Relaxed crystal structures

Na4Li5(BO3)3 (C2/c), relaxed in r2SCAN:
{"group": "C2/c", "cell": {"a": 12.366, "b": 7.299, "c": 9.73, "beta": 107.64}, "sites": [["Na", "8f", 0.1213, 0.2423, 0.0154], ["Na", "8f", 0.2217, 0.4448, 0.285], ["Li", "4e", 0, 0.2783, 0.25], ["Li", "8f", 0.0455, 0.0312, 0.6397], ["Li", "8f", 0.0929, 0.3899, 0.5116], ["B", "4e", 0, 0.6049, 0.25], ["B", "8f", 0.1676, 0.0844, 0.404], ["O", "4e", 0, 0.7929, 0.25], ["O", "8f", 0.0275, 0.4943, 0.6448], ["O", "8f", 0.088, 0.1205, 0.4765], ["O", "8f", 0.1455, 0.1463, 0.2632], ["O", "8f", 0.2365, 0.4853, 0.0291]]}

Li3CuB3O7 (P-1), relaxed in r2SCAN:
{"group": "P-1", "cell": {"a": 3.288, "b": 8.783, "c": 9.443, "alpha": 84.36, "beta": 88.37, "gamma": 85.82}, "sites": [["Li", "2i", 0.0158, 0.0901, 0.1377], ["Li", "2i", 0.0262, 0.7474, 0.457], ["Li", "2i", 0.4854, 0.9732, 0.3674], ["Cu", "2i", 0.4045, 0.3383, 0.0369], ["B", "2i", 0.0623, 0.2085, 0.8028], ["B", "2i", 0.2323, 0.4861, 0.7513], ["B", "2i", 0.4402, 0.7476, 0.6641], ["O", "2i", 0.0215, 0.9077, 0.2724], ["O", "2i", 0.0927, 0.3514, 0.7147], ["O", "2i", 0.1159, 0.1946, 0.9457], ["O", "2i", 0.2565, 0.608, 0.6485], ["O", "2i", 0.3446, 0.4983, 0.8851], ["O", "2i", 0.4859, 0.202, 0.2069], ["O", "2i", 0.4911, 0.167, 0.4592]]}

Li3Al(BO3)2 (P-1), relaxed in r2SCAN:
{"group": "P-1", "cell": {"a": 4.871, "b": 6.159, "c": 7.879, "alpha": 74.61, "beta": 89.29, "gamma": 89.49}, "sites": [["Li", "2i", 0.1682, 0.2626, 0.3892], ["Li", "2i", 0.1765, 0.9687, 0.7385], ["Li", "2i", 0.3192, 0.1037, 0.0716], ["Al", "2i", 0.3508, 0.4471, 0.7278], ["B", "2i", 0.1642, 0.6732, 0.0901], ["B", "2i", 0.3414, 0.8215, 0.4301], ["O", "2i", 0.1208, 0.3377, 0.8978], ["O", "2i", 0.2085, 0.9904, 0.3192], ["O", "2i", 0.2266, 0.7059, 0.592], ["O", "2i", 0.2924, 0.8366, 0.9681], ["O", "2i", 0.3103, 0.5139, 0.2167], ["O", "2i", 0.3882, 0.2419, 0.6045]]}
